Relaxed structures: Pm-3m LaB6(111) on P3121 GaAsO4(0001)

3 cells of LaB6(111) on 4 of GaAsO4(0001), with [11-2] along [11-20]; the film is strained by −3.0% and −3.0% in the plane and +2.1% along its normal. The learned potential PET-MAD placed the film on the substrate, for up to three pairs of terminations. DFT then relaxed up to 6 Å on each side of the interface, with the rest of the substrate held and the rest of the film rigid, and the same atoms of each slab alone.

The interface (20 As, 90 B, 20 Ga, 15 La and 80 O atoms), relaxed in r2SCAN+rVV10:
225
Lattice="9.8516 0 0 -4.9258 8.5318 0 0 0 44.8" pbc="T T F"
O 6.333 0.177 7.213
O -1.092 4.409 7.234
O 3.401 0.29 7.314
O 5.836 4.568 7.305
Ga 4.884 1.26 7.678
Ga -2.513 5.527 7.723
O 3.99 2.813 7.888
O -3.388 7.112 7.861
As -2.621 8.44 8.548
As 4.757 4.162 8.563
O 7.692 2.402 8.74
O 0.313 6.69 8.743
As -1.06 3.639 8.791
As 1.414 7.931 8.78
O 3.653 5.365 8.942
O 1.197 1.102 8.951
O 5.53 0.827 9.47
O -1.85 5.084 9.498
O 0.428 3.595 9.595
O 2.881 7.892 9.609
O 5.507 3.789 10.011
O -1.879 8.075 10.006
Ga 3.776 6.475 10.44
Ga 1.314 2.188 10.459
Ga 6.362 2.224 10.466
Ga -1.047 6.506 10.467
O 3.01 2.49 11.096
O 5.469 6.767 11.104
O 7.967 2.643 11.223
O 0.563 6.897 11.221
O 0.49 1.626 12.002
O 2.954 5.91 11.985
O 5.454 1.761 12.07
O -1.933 6.029 12.068
As -1.092 1.891 12.485
As 3.834 1.891 12.485
As -3.555 6.157 12.485
As 1.371 6.157 12.485
O 3.218 0.372 12.899
O 8.143 0.372 12.899
O 0.755 4.638 12.899
O 5.681 4.638 12.899
O -1.329 2.879 13.842
O 3.597 2.879 13.842
O -3.792 7.145 13.842
O 1.134 7.145 13.842
Ga 2.199 0 14.389
Ga 7.125 0 14.389
Ga -0.264 4.266 14.389
Ga 4.662 4.266 14.389
O 1.134 1.387 14.936
O 6.06 1.387 14.936
O -1.329 5.652 14.936
O 3.597 5.652 14.936
O 0.755 3.894 15.88
O 5.681 3.894 15.88
O -1.708 8.16 15.88
O 3.218 8.16 15.88
As 1.371 2.375 16.293
As 6.297 2.375 16.293
As -1.092 6.641 16.293
As 3.834 6.641 16.293
O 2.995 2.601 16.706
O 7.921 2.601 16.706
O 0.532 6.867 16.706
O 5.458 6.867 16.706
O 0.634 1.676 17.65
O 5.559 1.676 17.65
O -1.829 5.941 17.65
O 3.097 5.941 17.65
Ga -1.099 1.904 18.197
Ga 3.826 1.904 18.197
Ga -3.562 6.17 18.197
Ga 1.363 6.17 18.197
O 3.158 0.289 18.744
O 8.084 0.289 18.744
O 0.695 4.555 18.744
O 5.621 4.555 18.744
O -1.287 2.972 19.687
O 3.639 2.972 19.687
O -3.75 7.238 19.687
O 1.176 7.238 19.687
As 2.184 0 20.101
As 7.11 0 20.101
As -0.279 4.266 20.101
As 4.647 4.266 20.101
O 1.247 1.332 20.536
O 6.099 1.282 20.51
O -1.274 5.546 20.555
O 3.614 5.508 20.579
O 0.731 3.998 21.431
O 5.687 3.993 21.404
O 3.157 8.223 21.428
O -1.807 8.223 21.474
Ga 6.436 2.415 21.91
Ga 1.555 2.458 21.959
Ga -1.08 6.64 22.01
Ga 3.773 6.626 22.052
O 8.204 2.536 22.369
O 5.564 6.838 22.383
O 3.23 2.816 22.609
O 0.57 7.107 22.623
O 0.704 1.688 23.458
O 5.666 1.918 23.511
O -2.008 5.832 23.478
O 2.923 6.035 23.595
As 8.791 1.72 23.739
As 6.176 6.274 23.846
As 4.051 2.096 23.913
As 1.307 6.381 23.969
O 8.377 0.203 24.12
O 0.602 4.856 24.22
O 3.379 0.584 24.269
O 5.409 4.975 24.495
Ga 1.607 0.808 25.017
O -1.243 2.876 24.991
Ga -1.072 4.793 25.037
O -3.685 7.524 24.965
O 3.806 3.045 25.325
O 1.052 7.349 25.35
B 3.343 2.545 26.711
La 4.145 5.303 26.65
B 1.843 7.344 26.732
B 1.833 1.665 26.828
B -1.581 5.379 26.912
B 3.294 8.173 26.974
B 1.843 3.27 27.086
B 6.784 4.609 27.09
B -3 6.199 27.087
B 6.89 0.46 27.184
La -0.849 8.185 27.289
La -0.978 2.444 27.478
B 1.216 0.556 27.938
B 6.119 1.646 27.943
B 4.593 2.527 27.867
B 6.093 3.4 27.893
B -0.251 5.371 27.911
B 1.277 6.219 27.855
B 4.65 8.163 27.882
B 1.241 4.478 27.952
B -3.686 7.346 27.974
B 5.083 1.679 29.342
B 5.079 3.42 29.332
B 1.745 5.415 29.343
B 0.236 6.273 29.333
B 0.194 0.558 29.365
B 6.583 2.562 29.376
B 0.221 4.541 29.377
B 5.125 7.366 29.385
B -3.217 8.235 29.386
La 2.333 2.535 29.932
La -2.565 5.385 29.856
La 2.363 8.239 29.897
B 4.478 0.573 30.407
B -0.447 1.68 30.4
B 7.888 2.552 30.408
B -0.439 3.428 30.413
B 4.478 4.529 30.395
B 2.994 5.398 30.414
B 4.496 6.252 30.423
B -0.427 7.37 30.387
B -1.941 8.228 30.419
B 3.484 0.561 31.847
B 8.407 1.677 31.84
B 0.059 2.546 31.843
B -1.446 3.418 31.841
B 3.492 4.517 31.844
B 4.993 5.382 31.847
B 3.484 6.253 31.85
B -1.425 7.352 31.838
B 0.072 8.237 31.835
La 5.63 2.543 32.375
La 0.705 5.387 32.375
La -4.221 8.231 32.375
B 7.772 0.544 32.866
B 2.828 1.685 32.867
B 1.363 2.554 32.867
B 2.847 3.388 32.866
B -2.098 4.529 32.867
B 6.289 5.398 32.867
B -2.079 6.232 32.866
B 2.828 7.373 32.867
B 1.363 8.242 32.867
B 6.775 0.562 34.319
B 1.844 1.681 34.319
B 3.34 2.539 34.321
B 1.849 3.406 34.319
B 6.77 4.524 34.319
B -1.585 5.383 34.321
B -3.077 6.25 34.319
B 1.844 7.368 34.319
B 3.34 8.227 34.321
La -0.935 2.539 34.819
La 3.991 5.383 34.819
La -0.935 8.227 34.819
B 1.194 0.554 35.331
B 6.125 1.686 35.332
B 4.64 2.538 35.333
B 6.12 3.398 35.331
B 1.199 4.53 35.332
B -0.286 5.382 35.333
B 1.194 6.242 35.331
B -3.727 7.374 35.332
B 4.64 8.226 35.333
B 0.216 0.538 36.812
B 5.143 1.693 36.809
B 6.606 2.542 36.808
B 5.142 3.382 36.812
B 0.217 4.537 36.809
B 1.68 5.386 36.808
B 0.216 6.226 36.812
B 5.143 7.381 36.809
B -3.245 8.23 36.808
La 2.342 2.537 37.185
La -2.584 5.38 37.185
La 2.342 8.224 37.185
B 4.452 0.492 37.626
B -0.478 1.742 37.623
B 7.993 2.542 37.62
B -0.474 3.336 37.626
B 4.447 4.586 37.623
B 3.067 5.385 37.62
B 4.452 6.18 37.626
B -0.478 7.43 37.623
B -1.858 8.229 37.62

The slab of P3121 GaAsO4(0001) alone (20 As, 20 Ga and 80 O atoms), relaxed in r2SCAN+rVV10:
120
Lattice="9.8516 0 0 -4.9258 8.5318 0 0 0 32" pbc="T T F"
O 6.333 0.177 6.882
O -1.092 4.409 6.904
O 3.401 0.29 6.983
O 5.836 4.568 6.975
Ga 4.884 1.26 7.348
Ga -2.513 5.527 7.392
O -3.388 7.112 7.531
O 3.99 2.813 7.557
As 4.757 4.162 8.233
As -2.621 8.44 8.217
O 7.692 2.402 8.41
O 0.313 6.69 8.412
As 1.414 7.931 8.449
As -1.06 3.639 8.461
O 1.197 1.102 8.621
O 3.653 5.365 8.612
O 5.53 0.827 9.14
O -1.85 5.084 9.167
O 0.428 3.595 9.264
O 2.881 7.892 9.278
O 5.507 3.789 9.68
O -1.879 8.075 9.676
Ga 1.314 2.188 10.129
Ga 6.362 2.224 10.136
Ga -1.047 6.506 10.136
Ga 3.776 6.475 10.11
O 3.01 2.49 10.765
O 5.469 6.767 10.774
O 7.967 2.643 10.893
O 0.563 6.897 10.891
O 0.49 1.626 11.672
O 5.454 1.761 11.74
O 2.954 5.91 11.655
O -1.933 6.029 11.738
As -1.092 1.891 12.155
As 3.834 1.891 12.155
As -3.555 6.157 12.155
As 1.371 6.157 12.155
O 3.218 0.372 12.569
O 8.143 0.372 12.569
O 0.755 4.638 12.569
O 5.681 4.638 12.569
O -1.329 2.879 13.512
O 3.597 2.879 13.512
O -3.792 7.145 13.512
O 1.134 7.145 13.512
Ga 2.199 0 14.059
Ga 7.125 0 14.059
Ga -0.264 4.266 14.059
Ga 4.662 4.266 14.059
O 1.134 1.387 14.606
O 6.06 1.387 14.606
O -1.329 5.652 14.606
O 3.597 5.652 14.606
O 0.755 3.894 15.549
O 5.681 3.894 15.549
O -1.708 8.16 15.549
O 3.218 8.16 15.549
As 1.371 2.375 15.963
As 6.297 2.375 15.963
As -1.092 6.641 15.963
As 3.834 6.641 15.963
O 2.995 2.601 16.376
O 7.921 2.601 16.376
O 0.532 6.867 16.376
O 5.458 6.867 16.376
O 0.634 1.676 17.32
O 5.559 1.676 17.32
O -1.829 5.941 17.32
O 3.097 5.941 17.32
Ga -1.099 1.904 17.866
Ga 3.826 1.904 17.866
Ga -3.562 6.17 17.866
Ga 1.363 6.17 17.866
O 3.158 0.289 18.413
O 8.084 0.289 18.413
O 0.695 4.555 18.413
O 5.621 4.555 18.413
O -1.287 2.972 19.357
O 3.639 2.972 19.357
O -3.75 7.238 19.357
O 1.176 7.238 19.357
As 2.184 0 19.77
As 7.11 0 19.77
As -0.279 4.266 19.77
As 4.647 4.266 19.77
O 1.183 1.272 20.24
O -1.242 5.566 20.199
O 6.131 1.274 20.281
O 3.654 5.519 20.281
O -1.711 8.257 21.038
O 0.681 3.926 21.113
O 5.702 3.958 21.068
O 3.198 8.153 21.066
Ga -0.905 6.743 21.596
Ga 1.443 2.388 21.679
Ga 6.384 2.407 21.697
Ga 3.558 6.524 21.886
O 3.185 2.625 22.167
O 0.752 6.872 22.236
O 8.095 2.642 22.435
O 5.356 6.541 22.451
O -1.917 5.957 22.962
O 0.641 1.449 23.185
O 5.547 2.037 23.331
O 2.762 5.625 23.252
O 3.476 0.133 23.422
As 3.902 1.784 23.464
As 8.731 1.485 23.641
As 1.168 6.072 23.741
As -3.472 6.168 23.704
O 0.305 4.555 23.758
O 3.313 8.49 23.761
Ga -1.47 4.22 23.989
Ga 1.906 0.544 24.371
O 6.568 4.681 24.501
O 2.927 2.078 24.864
O -1.236 2.578 24.919
O -3.561 7.42 24.868
O 0.907 6.912 25.088

The strained slab of Pm-3m LaB6(111) alone (90 B and 15 La atoms), relaxed in r2SCAN+rVV10:
105
Lattice="9.8516 0 0 -4.9258 8.5318 0 0 0 24" pbc="T T F"
B 6.811 0.536 6.667
B 1.886 1.778 6.67
B 3.273 2.579 6.667
B 1.885 3.38 6.667
B 6.812 4.622 6.67
B -1.653 5.423 6.667
B -3.041 6.223 6.667
B 1.886 7.466 6.67
B 3.273 8.267 6.667
La -0.938 2.576 7.154
La 3.988 5.42 7.154
La -0.938 8.264 7.154
B 1.203 0.594 7.542
B 6.128 1.717 7.54
B 4.638 2.579 7.54
B 6.129 3.438 7.542
B 1.202 4.561 7.54
B -0.288 5.423 7.54
B 1.203 6.282 7.542
B -3.724 7.405 7.54
B 4.638 8.266 7.54
B 0.204 0.602 8.999
B 5.128 1.709 8.997
B 6.633 2.575 8.999
B 5.13 3.446 8.999
B 0.202 4.553 8.997
B 1.708 5.419 8.999
B 0.204 6.29 8.999
B 5.128 7.397 8.997
B -3.218 8.262 8.999
La 2.349 2.581 9.528
La -2.577 5.425 9.528
La 2.349 8.268 9.528
B 4.49 0.606 10.048
B -0.432 1.705 10.047
B 7.907 2.575 10.047
B -0.436 3.45 10.048
B 4.494 4.549 10.047
B 2.981 5.418 10.047
B 4.49 6.293 10.048
B -0.432 7.393 10.047
B -1.945 8.262 10.047
B 3.482 0.6 11.48
B 8.416 1.705 11.479
B 0.067 2.581 11.48
B -1.444 3.444 11.48
B 3.491 4.549 11.479
B 4.993 5.425 11.48
B 3.482 6.288 11.48
B -1.435 7.393 11.479
B 0.067 8.269 11.48
La 5.63 2.576 12.014
La 0.704 5.42 12.014
La -4.221 8.264 12.014
B 7.772 0.578 12.505
B 2.828 1.718 12.506
B 1.363 2.588 12.506
B 2.847 3.422 12.505
B -2.098 4.562 12.506
B 6.289 5.432 12.506
B -2.079 6.266 12.505
B 2.828 7.406 12.506
B 1.363 8.275 12.506
B 6.775 0.595 13.959
B 1.844 1.714 13.958
B 3.34 2.573 13.959
B 1.849 3.439 13.959
B 6.77 4.558 13.958
B -1.586 5.417 13.959
B -3.077 6.283 13.959
B 1.844 7.402 13.958
B 3.34 8.261 13.959
La -0.935 2.572 14.458
La 3.991 5.416 14.458
La -0.935 8.26 14.458
B 1.194 0.587 14.97
B 6.125 1.72 14.971
B 4.64 2.572 14.972
B 6.12 3.431 14.97
B 1.199 4.564 14.971
B -0.286 5.416 14.972
B 1.194 6.275 14.97
B -3.727 7.407 14.971
B 4.64 8.26 14.972
B 5.143 1.726 16.448
B 6.606 2.575 16.447
B 0.217 4.57 16.448
B 1.68 5.419 16.447
B 5.143 7.414 16.448
B -3.245 8.263 16.447
B 0.216 0.572 16.451
B 5.142 3.416 16.451
B 0.216 6.26 16.451
La 2.342 2.57 16.825
La -2.584 5.414 16.825
La 2.342 8.258 16.825
B 4.452 0.525 17.265
B -0.478 1.776 17.262
B 7.993 2.575 17.259
B -0.474 3.369 17.265
B 4.447 4.62 17.262
B 3.067 5.419 17.259
B 4.452 6.213 17.265
B -0.479 7.463 17.262
B -1.859 8.263 17.259
